Relaxed crystal structures

SnBi2 (R-3m), relaxed in r2SCAN:
{"group": "R-3m", "cell": {"a": 4.55, "c": 37.217}, "sites": [["Sn", "6c", 0, 0, 0.038], ["Bi", "6c", 0, 0, 0.4074], ["Bi", "6c", 0, 0, 0.1881]]}

SnBi2 (R-3m), relaxed in r2SCAN:
{"group": "R-3m", "cell": {"a": 4.459, "c": 40.558}, "sites": [["Sn", "6c", 0, 0, 0.0349], ["Bi", "6c", 0, 0, 0.264], ["Bi", "6c", 0, 0, 0.1462]]}

Bi (P-3m1), relaxed in r2SCAN:
{"group": "P-3m1", "cell": {"a": 4.357, "c": 4.891}, "sites": [["Bi", "2d", "1/3", "2/3", 0.1739]]}

SnBi2 (R-3m), relaxed in r2SCAN:
{"group": "R-3m", "cell": {"a": 4.494, "c": 39.071}, "sites": [["Sn", "6c", 0, 0, 0.0362], ["Bi", "6c", 0, 0, 0.4048], ["Bi", "6c", 0, 0, 0.1457]]}

SnBi2 (P-3m1), relaxed in r2SCAN:
{"group": "P-3m1", "cell": {"a": 4.491, "c": 39.159}, "sites": [["Sn", "2c", 0, 0, 0.0362], ["Sn", "2d", "1/3", "2/3", 0.0623], ["Sn", "2d", "1/3", "2/3", 0.1346], ["Bi", "2d", "2/3", "1/3", 0.17], ["Bi", "2d", "1/3", "2/3", 0.2491], ["Bi", "2d", "2/3", "1/3", 0.2912], ["Bi", "2c", 0, 0, 0.3643], ["Bi", "2d", "2/3", "1/3", 0.4064], ["Bi", "2d", "1/3", "2/3", 0.479]]}

SnBi2 (R-3m), relaxed in r2SCAN:
{"group": "R-3m", "cell": {"a": 4.5, "c": 77.653}, "sites": [["Sn", "6c", 0, 0, 0.3399], ["Sn", "6c", 0, 0, 0.3763], ["Bi", "6c", 0, 0, 0.0607], ["Bi", "6c", 0, 0, 0.4316], ["Bi", "6c", 0, 0, 0.214], ["Bi", "6c", 0, 0, 0.1561]]}

InSnBi7 (R-3m), relaxed in r2SCAN:
{"group": "R-3m", "cell": {"a": 4.435, "c": 117.41}, "sites": [["Sn", "6c", 0, 0, 0.3382], ["In", "6c", 0, 0, 0.3622], ["Bi", "6c", 0, 0, 0.0413], ["Bi", "6c", 0, 0, 0.3971], ["Bi", "6c", 0, 0, 0.2552], ["Bi", "6c", 0, 0, 0.1024], ["Bi", "6c", 0, 0, 0.2166], ["Bi", "6c", 0, 0, 0.4745], ["Bi", "6c", 0, 0, 0.178]]}

SnBi2 (R-3m), relaxed in r2SCAN:
{"group": "R-3m", "cell": {"a": 4.492, "c": 117.921}, "sites": [["Sn", "6c", 0, 0, 0.012], ["Sn", "6c", 0, 0, 0.354], ["Sn", "6c", 0, 0, 0.378], ["Bi", "6c", 0, 0, 0.277], ["Bi", "6c", 0, 0, 0.4145], ["Bi", "6c", 0, 0, 0.0951], ["Bi", "6c", 0, 0, 0.214], ["Bi", "6c", 0, 0, 0.1333], ["Bi", "6c", 0, 0, 0.1737]]}

SnBi2 (R3m), relaxed in r2SCAN:
{"group": "R3m", "cell": {"a": 4.496, "c": 117.038}, "sites": [["Sn", "3a", 0, 0, 0.0121], ["Sn", "3a", 0, 0, 0.6875], ["Sn", "3a", 0, 0, 0.7116], ["Sn", "3a", 0, 0, 0.2883], ["Sn", "3a", 0, 0, 0.3126], ["Sn", "3a", 0, 0, 0.9879], ["Bi", "3a", 0, 0, 0.39], ["Bi", "3a", 0, 0, 0.7484], ["Bi", "3a", 0, 0, 0.0957], ["Bi", "3a", 0, 0, 0.4535], ["Bi", "3a", 0, 0, 0.1342], ["Bi", "3a", 0, 0, 0.4939], ["Bi", "3a", 0, 0, 0.1747], ["Bi", "3a", 0, 0, 0.5324], ["Bi", "3a", 0, 0, 0.8798], ["Bi", "3a", 0, 0, 0.5709], ["Bi", "3a", 0, 0, 0.2516], ["Bi", "3a", 0, 0, 0.9432]]}
